Relaxed structures from a DFT study of In on Hf's site near the interface of amorphous HfO2 on amorphous InGaZn4O7

They can include metastable forms and reference structures, such as a clean host or a free molecule. Learned potentials proposed many of the starting structures, and made any amorphous part.

A periodic cell (Ga11Hf39In12O157Zn44, charge -1), relaxed in r2SCAN:
263
Lattice="11 0 0 0 11 0 0 0 26.5684" pbc="T T T"
O 4.379 8.614 0.148
O 10.95 7.106 0.562
O 2.94 6.476 0.66
In 1.455 2.513 0.825
O 6.77 8.963 0.906
O 9.708 9.487 0.888
Zn 0.148 10.777 1.04
Zn 7.33 7.1 1.107
O 6.165 5.54 1.327
Zn 5.906 1.78 1.398
Zn 2.838 8.362 1.44
O 1.282 4.473 1.464
O 1.837 9.952 1.533
O 5.156 10.97 1.524
In 7.982 10.507 1.581
O 10.851 1.569 2.022
Zn 4.416 6.025 1.959
Zn 3.314 0.058 2.143
Zn 10.165 7.927 2.174
O 7.797 1.431 2.332
O 2.618 1.863 2.459
Zn 5.526 9.139 2.484
O 5.418 3.21 2.588
O 8.901 4.122 2.673
Zn 6.925 4.358 2.69
Ga 9.297 2.356 2.773
O 8.421 7.253 2.779
O 4.231 7.802 2.876
Zn 1.471 5.173 3.204
O 3.452 5.416 3.604
O 7.034 9.948 3.573
Zn 0.986 1.841 3.702
In 3.735 3.209 3.718
O 0.118 6.508 3.65
O 10.254 9.175 3.907
O 3.981 10.598 4.007
In 9.047 5.711 4.112
Zn 5.785 0.245 4.361
O 1.72 3.524 4.437
Zn 8.204 8.687 4.434
O 9.961 1.884 4.515
O 7.094 4.888 4.616
Ga 3.62 7.047 4.596
O 2.19 8.357 4.57
Zn 10.142 10.944 4.705
Ga 0.403 7.96 4.76
O 5.024 2.065 5.029
O 1.26 0.301 5.086
Ga 2.733 10.038 5.159
Zn 6.362 3.367 5.453
O 8.28 7.206 5.66
O 5.05 7.384 5.709
Zn 1.053 4.697 5.908
O 10.053 4.97 5.854
Zn 9.564 3.079 6.097
Zn 6.533 6.151 6.087
O 8.898 10.403 6.093
O 2.382 6.106 6.252
O 6.01 10.855 6.37
Ga 1.177 1.364 6.632
O 0.095 7.95 6.569
O 7.768 2.433 6.717
Zn 5.364 8.993 6.734
Zn 4.676 1.311 6.763
Ga 7.692 0.515 6.916
O 0.461 3.012 6.925
O 5.347 4.508 6.855
O 3.297 9.495 6.871
In 9.471 6.588 7.316
O 2.85 1.136 7.374
Zn 10.207 9.588 7.357
Zn 3.717 5.319 7.46
Zn 2.007 7.69 7.533
O 0.085 0.334 7.708
O 7.626 5.545 7.943
O 6.351 8.361 8.335
In 6.58 3.67 8.397
O 5.228 2.03 8.501
Ga 2.678 10.478 8.452
O 7.715 0.29 8.73
Zn 0.651 3.898 8.72
O 10.671 5.568 8.721
O 9.398 8.41 8.73
O 3.503 6.927 8.827
O 1.457 9.12 8.816
O 2.615 4.167 8.853
Zn 3.323 2.384 9.211
Ga 0.255 0.951 9.45
Zn 4.651 8.379 9.461
Zn 5.778 0.551 9.6
In 6.747 6.473 9.588
O 4.219 10.278 9.557
O 2.064 0.802 9.81
In 7.708 9.361 9.79
O 10.723 2.623 9.855
O 5.351 4.908 9.976
In 10.931 8.958 10.286
Zn 8.29 1.394 10.399
O 7.382 3.154 10.376
In 3.304 5.522 10.419
O 10.118 10.897 10.382
Ga 10.289 5.922 10.462
O 8.435 6.141 10.864
O 6.09 8.005 10.852
O 0.562 7.13 11.008
O 6.939 0.015 11.082
O 4.05 2.156 11.057
Zn 5.591 3.383 11.345
In 3.363 0.049 11.511
O 8.94 8.882 11.485
Zn 8.421 4.295 11.642
O 10.426 4.579 11.731
Zn 10.803 2.659 11.836
O 1.624 9.834 11.876
O 2.28 4.64 12.041
O 3.737 6.929 12.038
Zn 2.103 7.986 12.059
Zn 9.365 10.658 12.231
O 9.088 1.645 12.252
Zn 2.724 2.703 12.46
Zn 8.255 7.41 12.533
O 4.741 9.784 12.472
Ga 5.163 8.004 12.573
Zn 6.36 10.815 12.936
O 1.02 1.797 13.052
O 5.185 4.094 13.101
Zn 0.622 5.506 13.057
O 3.739 0.949 13.476
O 6.506 7.067 13.453
Zn 1.036 10.867 13.547
O 8.188 4.138 13.56
Zn 3.515 5.175 13.564
O 6.52 1.663 13.706
O 1.389 7.275 13.687
Ga 8.251 2.302 13.816
O 9.515 6.723 13.849
O 10.22 10.025 13.843
Zn 6.482 5.094 14.06
Zn 10.712 8.168 14.291
O 7.179 9.63 14.269
O 3.047 3.31 14.351
O 0.01 4.44 14.622
Hf 4.824 2.315 14.661
O 4.476 8.403 14.684
Zn 4.058 10.381 14.682
O 2.057 10.047 15.018
O 9.239 1.472 15.101
In 1.174 2.817 15.092
Hf 9.335 5.321 15.331
O 3.157 5.952 15.337
Hf 2.53 7.866 15.355
Hf 8.754 10.345 15.374
Hf 6.522 7.882 15.533
O 7.302 5.936 15.645
O 5.257 3.892 15.931
O 4.809 0.801 16.04
O 0.615 7.856 16.084
O 8.463 8.367 16.127
O 8.307 3.785 16.206
O 0.645 1.359 16.388
O 7.622 0.434 16.646
O 10.297 10 16.587
O 2.08 3.54 16.937
Hf 3.557 4.857 17.02
O 5.332 6.594 16.969
O 5.872 9.139 16.997
Hf 1.301 10.453 17.004
Hf 8.9 2.075 17.157
O 9.812 6.046 17.152
O 2.885 8.815 17.154
Hf 6.696 4.664 17.373
Hf 10.142 8.048 17.457
Hf 5.876 0.108 17.692
O 10.303 3.524 18.082
Hf 4.458 7.971 18.168
O 2.14 0.674 18.31
O 7.329 2.786 18.261
O 10.107 0.994 18.414
Hf 1.02 2.322 18.385
O 3.022 6.268 18.38
O 4.939 4.246 18.452
O 0.417 9.362 18.616
O 7.684 5.799 18.749
O 8.794 8.637 18.944
O 4.706 9.908 18.95
O 7.402 0.191 19.121
O 5.117 1.517 19.225
Hf 9.589 5.115 19.183
O 0.28 6.821 19.323
O 2.272 3.768 19.415
Hf 9.294 10.604 19.617
O 5.618 7.431 19.818
Hf 4.18 3.238 20.058
Hf 1.834 5.652 20.121
Hf 7.187 1.979 20.307
Hf 7.65 7.671 20.293
O 8.641 3.613 20.361
Hf 1.053 8.76 20.397
O 0.601 1.975 20.481
O 2.39 10.281 20.638
Hf 4.34 10.97 20.563
O 2.705 7.566 20.705
O 10.916 4.682 20.764
O 8.928 1.103 20.91
O 8.95 6.379 20.952
O 5.894 3.42 21.106
O 10.843 10.313 21.053
O 3.34 1.672 21.183
O 3.622 5.059 21.219
O 8.316 9.49 21.324
O 6.124 0.53 21.476
Hf 10.02 2.72 21.53
Hf 4.675 7.322 21.662
Hf 1.564 0.75 21.8
O 4.714 9.412 21.864
O 10.936 7.938 22.068
O 6.694 7.943 22.165
O 1.399 5.893 22.336
Hf 10.198 5.87 22.475
O 7.829 2.515 22.706
O 5.74 5.862 22.69
Hf 6.581 10.009 22.7
O 10.83 1.136 22.946
O 1.733 3.219 22.926
Hf 9.889 9.845 22.868
Hf 6.524 4.036 22.983
O 1.54 9.695 23.026
Hf 2.953 4.646 23.141
O 10.296 3.902 23.2
O 3.581 7.301 23.38
Hf 1.546 7.68 23.448
O 8.275 5.458 23.462
O 4.615 3.447 23.632
O 8.27 10.85 23.583
O 2.36 0.963 23.772
O 8.84 8.227 23.788
Hf 7.096 7.053 24.098
O 5.705 0.577 24.262
Hf 0.518 2.463 24.466
O 10.972 6.705 24.498
O 6.047 8.873 24.512
Hf 7.752 1.491 24.643
Hf 4.04 1.854 24.849
O 10.73 9.692 24.788
Zn 9.119 4.121 24.899
O 2.473 5.661 24.857
O 7.158 3.558 25
Hf 1.805 10.416 24.989
O 9.533 2.08 25.12
O 5.589 6.11 25.285
O 2.125 8.4 25.283
Hf 3.907 7.162 25.474
O 2.372 2.909 25.557
Hf 9.843 8.077 25.647
O 10.97 4.101 25.737
O 3.633 0.005 25.777
O 8.18 6.983 25.922
O 0.807 0.876 26.056
Hf 5.545 10.179 26.056
O 7.255 0.407 26.342
Zn 5.881 4.385 26.274
O 5.052 2.603 26.393
Hf 1.083 5.64 26.385

A periodic cell (Ga11Hf39In12O157Zn44, charge +1), relaxed in r2SCAN:
263
Lattice="11 0 0 0 11 0 0 0 26.5684" pbc="T T T"
O 4.368 8.627 0.15
O 10.947 7.131 0.54
O 2.94 6.488 0.664
O 9.719 9.509 0.842
In 1.493 2.5 0.856
O 6.763 8.979 0.913
Zn 7.34 7.121 1.115
Zn 0.177 10.778 1.052
O 6.177 5.56 1.324
Zn 5.905 1.799 1.436
O 1.301 4.467 1.481
Zn 2.856 8.37 1.482
O 5.163 10.987 1.534
O 1.847 9.955 1.574
In 7.992 10.516 1.578
O 10.877 1.57 2.018
Zn 4.426 6.022 1.971
Zn 3.327 0.052 2.184
Zn 10.177 7.939 2.169
O 7.813 1.443 2.309
O 2.642 1.86 2.486
Zn 5.543 9.144 2.519
O 5.421 3.244 2.595
O 8.919 4.128 2.658
Zn 6.945 4.371 2.69
Ga 9.316 2.363 2.762
O 8.437 7.26 2.774
O 4.25 7.799 2.882
Zn 1.48 5.165 3.23
O 3.46 5.415 3.61
O 0.128 6.508 3.638
O 7.062 9.957 3.576
Zn 0.998 1.837 3.723
In 3.752 3.215 3.747
O 10.271 9.172 3.896
O 4.014 10.569 4.024
In 9.07 5.708 4.107
Zn 5.811 0.243 4.378
Zn 8.222 8.678 4.436
O 9.975 1.878 4.504
O 1.735 3.518 4.452
O 7.122 4.873 4.619
Ga 3.637 7.039 4.605
O 2.206 8.344 4.576
Zn 10.156 10.939 4.698
Ga 0.417 7.954 4.756
O 5.046 2.053 5.034
O 1.282 0.289 5.098
Ga 2.751 10.022 5.17
Zn 6.387 3.355 5.454
O 8.301 7.193 5.66
O 5.073 7.368 5.708
Zn 1.069 4.674 5.931
O 10.076 4.953 5.851
Zn 9.581 3.064 6.093
Zn 6.555 6.134 6.083
O 8.923 10.397 6.096
O 2.401 6.083 6.266
O 6.034 10.842 6.383
O 0.11 7.931 6.566
Ga 1.195 1.337 6.652
O 7.79 2.413 6.73
Zn 5.398 8.981 6.715
Zn 4.692 1.295 6.768
Ga 7.716 0.498 6.929
O 0.467 2.979 6.94
O 5.378 4.489 6.866
O 3.32 9.474 6.879
In 9.497 6.556 7.309
Zn 10.215 9.56 7.346
O 2.872 1.117 7.399
Zn 3.738 5.283 7.46
Zn 2.02 7.652 7.534
O 0.131 0.28 7.734
O 7.664 5.503 7.948
O 6.384 8.326 8.319
In 6.621 3.628 8.392
O 5.257 2.005 8.508
Ga 2.697 10.442 8.457
O 7.742 0.26 8.746
Zn 0.663 3.859 8.734
O 10.694 5.538 8.73
O 9.421 8.381 8.735
O 3.527 6.874 8.839
O 1.503 9.061 8.842
O 2.631 4.127 8.864
Zn 3.343 2.344 9.208
Zn 4.666 8.341 9.398
Ga 0.281 0.905 9.47
Zn 5.812 0.522 9.594
In 6.766 6.431 9.572
O 4.254 10.241 9.559
O 2.089 0.751 9.836
In 7.726 9.327 9.778
O 10.753 2.576 9.887
O 5.381 4.868 10.007
In 10.947 8.915 10.27
Zn 8.325 1.348 10.434
O 7.41 3.098 10.391
In 3.328 5.464 10.423
O 10.144 10.862 10.42
Ga 10.29 5.878 10.465
O 6.092 7.97 10.819
O 8.438 6.09 10.879
O 4.071 2.112 11.056
O 0.543 7.091 11.054
O 6.954 10.983 11.105
Zn 5.611 3.329 11.334
O 8.944 8.842 11.489
In 3.408 10.989 11.49
Zn 8.439 4.232 11.645
O 10.436 4.529 11.735
Zn 10.824 2.607 11.858
O 1.654 9.771 11.867
O 2.302 4.565 12.057
O 3.736 6.859 12.085
Zn 2.094 7.915 12.071
Zn 9.35 10.599 12.247
O 9.124 1.59 12.328
Zn 2.765 2.623 12.481
Zn 8.268 7.363 12.517
Ga 5.191 7.948 12.496
O 4.748 9.725 12.527
Zn 0.647 5.433 13.034
Zn 6.372 10.802 12.952
O 1.027 1.748 13.126
O 5.218 4.004 13.13
O 6.509 7.044 13.436
O 3.808 0.926 13.455
Zn 1.028 10.791 13.47
O 8.214 4.092 13.577
Zn 3.545 5.088 13.56
O 1.37 7.198 13.724
O 6.613 1.603 13.831
Ga 8.343 2.26 13.914
O 9.492 6.692 13.876
O 10.204 9.99 13.895
Zn 6.503 5.085 13.999
Zn 10.699 8.116 14.3
O 7.165 9.594 14.296
O 3.064 3.242 14.389
O 10.991 4.382 14.604
Zn 4.055 10.331 14.629
Hf 4.867 2.283 14.689
O 4.477 8.342 14.736
O 2.057 9.92 14.914
In 1.178 2.795 15.078
O 9.412 1.5 15.24
Hf 9.289 5.237 15.283
O 3.15 5.845 15.348
Hf 2.597 7.749 15.298
Hf 8.729 10.313 15.396
Hf 6.51 7.867 15.525
O 7.261 5.913 15.622
O 4.758 0.743 16.047
O 5.185 3.835 16.014
O 0.64 7.995 16.139
O 8.445 8.356 16.145
O 8.213 3.735 16.215
O 7.529 0.483 16.54
O 1.018 1.128 16.494
O 10.227 9.99 16.685
Hf 1.24 10.036 16.849
O 1.889 3.559 16.939
O 5.315 6.574 16.989
O 5.878 9.116 17.034
Hf 3.466 4.798 17.073
O 9.769 6.014 17.069
O 2.906 8.759 17.106
Hf 8.721 2.055 17.248
Hf 6.63 4.727 17.368
Hf 10.081 7.953 17.513
O 1.982 0.882 17.629
Hf 5.817 0.098 17.67
O 10.231 3.569 18.085
Hf 4.456 7.95 18.183
O 7.248 2.909 18.34
O 10.137 1.062 18.375
O 2.965 6.284 18.368
Hf 0.834 2.49 18.5
O 4.884 4.307 18.491
O 0.487 9.263 18.646
O 7.667 5.894 18.737
O 8.789 8.69 18.945
O 4.643 9.94 18.946
O 7.451 0.343 19.008
O 5.057 1.544 19.205
Hf 9.527 5.175 19.223
O 0.132 6.702 19.206
O 2.229 3.828 19.391
Hf 9.281 10.658 19.61
O 5.594 7.464 19.831
Hf 4.163 3.32 20.1
Hf 1.76 5.714 20.122
Hf 7.168 2.052 20.336
Hf 7.624 7.727 20.305
O 8.607 3.674 20.401
O 0.573 2.051 20.488
Hf 1.114 8.928 20.486
O 2.342 10.515 20.461
Hf 4.352 0.038 20.569
O 2.677 7.627 20.674
O 10.878 4.704 20.797
O 8.918 1.162 20.889
O 8.915 6.435 20.974
O 10.816 10.418 21.05
O 5.868 3.468 21.133
O 3.346 1.751 21.2
O 3.568 5.096 21.219
O 8.288 9.554 21.286
O 6.139 0.568 21.448
Hf 9.962 2.787 21.601
Hf 4.657 7.37 21.68
Hf 1.568 0.864 21.849
O 4.663 9.477 21.868
O 10.926 8.01 22.044
O 6.661 8.018 22.168
O 1.365 5.946 22.327
Hf 10.161 5.931 22.517
O 7.832 2.576 22.695
O 5.742 5.911 22.656
Hf 6.536 10.068 22.732
Hf 9.84 9.891 22.844
O 1.686 3.227 22.918
O 1.645 9.734 22.895
O 10.819 1.195 22.963
Hf 6.51 4.094 23.012
Hf 2.899 4.677 23.149
O 10.265 3.968 23.245
O 3.547 7.293 23.369
Hf 1.516 7.731 23.446
O 8.243 5.503 23.478
O 4.583 3.512 23.646
O 8.245 10.902 23.569
O 2.397 1.003 23.762
O 8.815 8.28 23.771
Hf 7.074 7.106 24.107
O 5.694 0.62 24.241
Hf 0.486 2.506 24.518
O 10.936 6.745 24.466
O 6.02 8.916 24.514
Hf 7.731 1.523 24.674
O 10.793 9.674 24.685
Hf 4.051 1.902 24.869
Zn 9.094 4.171 24.943
O 2.427 5.685 24.863
Hf 1.834 10.458 24.948
O 7.149 3.587 25.006
O 9.516 2.104 25.141
O 5.575 6.133 25.265
O 2.144 8.451 25.251
Hf 3.882 7.177 25.482
O 2.354 2.938 25.568
Hf 9.838 8.118 25.639
O 3.629 0.044 25.784
O 10.938 4.134 25.762
O 8.177 7.028 25.91
O 0.814 0.876 26.034
Hf 5.527 10.196 26.09
O 7.256 0.407 26.327
Zn 5.879 4.417 26.293
O 5.069 2.623 26.406
Hf 1.081 5.641 26.429

A periodic cell (Ga11Hf39In12O157Zn44, net moment 1 μB), relaxed in r2SCAN:
263
Lattice="11 0 0 0 11 0 0 0 26.5684" pbc="T T T"
O 4.374 8.617 0.162
O 10.946 7.111 0.546
O 2.937 6.482 0.676
In 1.457 2.496 0.84
O 9.717 9.491 0.85
O 6.772 8.966 0.907
Zn 0.171 10.764 1.046
Zn 7.338 7.103 1.107
O 6.173 5.543 1.322
Zn 5.905 1.784 1.413
O 1.284 4.461 1.476
Zn 2.849 8.361 1.475
O 5.158 10.974 1.524
O 1.843 9.945 1.578
In 7.993 10.507 1.571
O 10.857 1.557 2.022
Zn 4.425 6.018 1.968
Zn 3.322 0.054 2.169
Zn 10.171 7.927 2.166
O 7.803 1.432 2.315
O 2.624 1.857 2.473
Zn 5.538 9.137 2.496
O 5.413 3.224 2.583
O 8.907 4.119 2.669
Zn 6.931 4.359 2.69
Ga 9.303 2.353 2.769
O 8.43 7.252 2.774
O 4.248 7.795 2.888
Zn 1.477 5.166 3.217
O 3.456 5.411 3.61
O 0.123 6.505 3.644
O 7.051 9.951 3.571
Zn 0.99 1.835 3.713
In 3.741 3.207 3.729
O 10.261 9.171 3.898
O 4.001 10.584 4.019
In 9.058 5.706 4.11
Zn 5.802 0.241 4.369
O 1.726 3.517 4.447
Zn 8.213 8.677 4.428
O 9.966 1.879 4.512
O 7.105 4.88 4.616
Ga 3.629 7.039 4.605
O 2.199 8.348 4.575
Zn 10.148 10.938 4.703
Ga 0.409 7.956 4.755
O 5.037 2.059 5.03
O 1.27 0.293 5.095
Ga 2.742 10.029 5.164
Zn 6.374 3.362 5.458
O 8.291 7.197 5.66
O 5.06 7.374 5.716
Zn 1.062 4.685 5.919
O 10.064 4.962 5.855
Zn 9.573 3.071 6.097
Zn 6.545 6.143 6.086
O 8.913 10.402 6.099
O 2.392 6.094 6.26
O 6.024 10.851 6.377
Ga 1.187 1.352 6.643
O 0.102 7.941 6.565
O 7.779 2.426 6.727
Zn 5.383 8.99 6.721
Zn 4.684 1.305 6.764
Ga 7.705 0.508 6.925
O 0.464 2.997 6.935
O 5.363 4.5 6.864
O 3.308 9.487 6.877
In 9.485 6.574 7.314
O 2.861 1.131 7.389
Zn 10.215 9.575 7.354
Zn 3.728 5.303 7.465
Zn 2.013 7.673 7.532
O 0.109 0.31 7.722
O 7.647 5.525 7.949
O 6.37 8.346 8.324
In 6.599 3.651 8.399
O 5.242 2.02 8.505
Ga 2.684 10.462 8.455
O 7.726 0.28 8.741
Zn 0.654 3.883 8.729
O 10.679 5.557 8.735
O 9.411 8.397 8.734
O 3.51 6.902 8.833
O 1.477 9.092 8.828
O 2.62 4.151 8.863
Zn 3.331 2.367 9.21
Zn 4.656 8.362 9.417
Ga 0.264 0.931 9.461
Zn 5.791 0.538 9.598
In 6.76 6.452 9.583
O 4.234 10.261 9.559
O 2.073 0.777 9.825
In 7.719 9.347 9.781
O 10.735 2.603 9.872
O 5.361 4.895 9.993
In 10.942 8.937 10.282
Zn 8.299 1.381 10.42
O 7.393 3.136 10.392
In 3.309 5.498 10.426
O 10.127 10.88 10.398
Ga 10.288 5.901 10.474
O 6.086 7.991 10.827
O 8.435 6.118 10.884
O 0.551 7.112 11.044
O 6.943 0.003 11.096
O 4.058 2.139 11.055
Zn 5.593 3.367 11.342
In 3.379 0.019 11.501
O 8.936 8.86 11.487
Zn 8.426 4.269 11.659
O 10.428 4.558 11.747
Zn 10.816 2.637 11.847
O 1.633 9.801 11.874
O 2.287 4.608 12.059
O 3.728 6.896 12.069
Zn 2.088 7.949 12.091
Zn 9.344 10.633 12.226
O 9.103 1.627 12.293
Zn 2.748 2.669 12.476
Zn 8.264 7.389 12.54
Ga 5.178 7.974 12.514
O 4.731 9.748 12.504
Zn 6.344 10.821 12.941
O 1.028 1.773 13.082
O 5.202 4.055 13.121
Zn 0.631 5.468 13.066
O 6.496 7.059 13.444
O 3.79 0.943 13.459
Zn 1.028 10.832 13.508
O 8.204 4.129 13.59
Zn 3.526 5.136 13.573
O 1.365 7.241 13.735
O 6.575 1.637 13.784
Ga 8.303 2.295 13.871
O 9.507 6.72 13.887
O 10.199 10.027 13.857
Zn 6.487 5.092 14.053
Zn 10.7 8.168 14.311
O 7.155 9.62 14.271
O 3.054 3.278 14.38
O 10.998 4.403 14.632
Hf 4.845 2.304 14.683
O 4.464 8.386 14.74
Zn 4.047 10.368 14.665
O 2.057 9.986 14.963
In 1.17 2.784 15.09
O 9.334 1.519 15.187
Hf 9.318 5.285 15.329
O 3.148 5.914 15.347
Hf 2.556 7.827 15.348
Hf 8.72 10.374 15.358
Hf 6.498 7.89 15.521
O 7.29 5.948 15.642
O 5.229 3.878 15.967
O 4.761 0.785 16.057
O 0.628 8.026 16.143
O 8.443 8.397 16.119
O 8.255 3.788 16.245
O 0.928 1.24 16.438
O 7.533 0.497 16.556
O 10.23 10.054 16.606
O 1.981 3.559 16.946
Hf 1.252 10.255 16.931
Hf 3.509 4.826 17.042
O 5.326 6.581 16.989
O 5.869 9.132 17.01
O 9.823 6.063 17.131
Hf 8.761 2.076 17.23
O 2.88 8.802 17.166
Hf 6.651 4.719 17.386
Hf 10.053 8.056 17.451
Hf 5.838 0.108 17.684
O 10.286 3.55 18.083
O 2.108 0.629 18.243
Hf 4.454 7.958 18.183
O 7.259 2.867 18.323
O 10.112 1.051 18.372
Hf 0.928 2.376 18.412
O 2.993 6.267 18.371
O 4.9 4.267 18.474
O 0.321 9.38 18.637
O 7.688 5.849 18.754
O 8.74 8.67 18.926
O 7.457 0.288 19.033
O 4.712 9.903 18.961
O 5.087 1.513 19.221
Hf 9.57 5.144 19.211
O 2.253 3.767 19.41
O 0.269 6.844 19.355
Hf 9.32 10.623 19.594
O 5.607 7.433 19.826
Hf 4.167 3.249 20.076
Hf 1.827 5.66 20.13
Hf 7.185 2 20.337
Hf 7.635 7.69 20.303
O 8.643 3.636 20.371
Hf 1.032 8.751 20.393
O 0.603 1.977 20.466
O 2.355 10.341 20.485
Hf 4.339 10.976 20.564
O 2.705 7.593 20.683
O 10.917 4.684 20.765
O 8.944 1.115 20.892
O 8.951 6.404 20.959
O 5.878 3.429 21.117
O 10.847 10.331 21.054
O 3.33 1.67 21.192
O 3.611 5.077 21.21
O 8.313 9.509 21.295
O 6.137 0.521 21.445
Hf 10.023 2.735 21.543
Hf 4.663 7.341 21.669
Hf 1.56 0.734 21.8
O 4.672 9.436 21.883
O 10.926 7.975 22.071
O 6.674 7.98 22.166
O 1.39 5.926 22.33
Hf 10.194 5.885 22.494
O 7.819 2.523 22.68
O 5.746 5.878 22.669
Hf 6.545 10.033 22.728
Hf 9.843 9.856 22.838
O 10.835 1.159 22.93
O 1.736 3.272 22.95
Hf 6.527 4.056 22.989
O 1.659 9.712 22.953
O 10.288 3.919 23.203
Hf 2.962 4.694 23.154
O 3.56 7.253 23.374
Hf 1.533 7.713 23.445
O 8.268 5.472 23.463
O 4.614 3.475 23.641
O 8.25 10.866 23.572
O 2.347 1.001 23.762
O 8.814 8.251 23.781
Hf 7.084 7.066 24.1
O 5.7 0.577 24.239
Hf 0.532 2.473 24.469
O 10.956 6.713 24.477
O 6.018 8.874 24.518
Hf 7.746 1.502 24.653
O 10.782 9.653 24.7
Hf 4.043 1.877 24.851
Zn 9.125 4.128 24.908
O 2.462 5.659 24.886
O 7.168 3.567 24.992
Hf 1.827 10.434 24.958
O 9.537 2.078 25.102
O 5.58 6.111 25.275
O 2.146 8.421 25.265
Hf 3.895 7.166 25.488
O 2.377 2.9 25.583
Hf 9.842 8.088 25.633
O 10.969 4.099 25.741
O 3.635 0.016 25.763
O 8.181 6.994 25.912
O 0.809 0.857 26.043
Hf 5.537 10.18 26.07
O 7.258 0.398 26.326
Zn 5.888 4.392 26.276
O 5.081 2.598 26.382
Hf 1.082 5.63 26.411
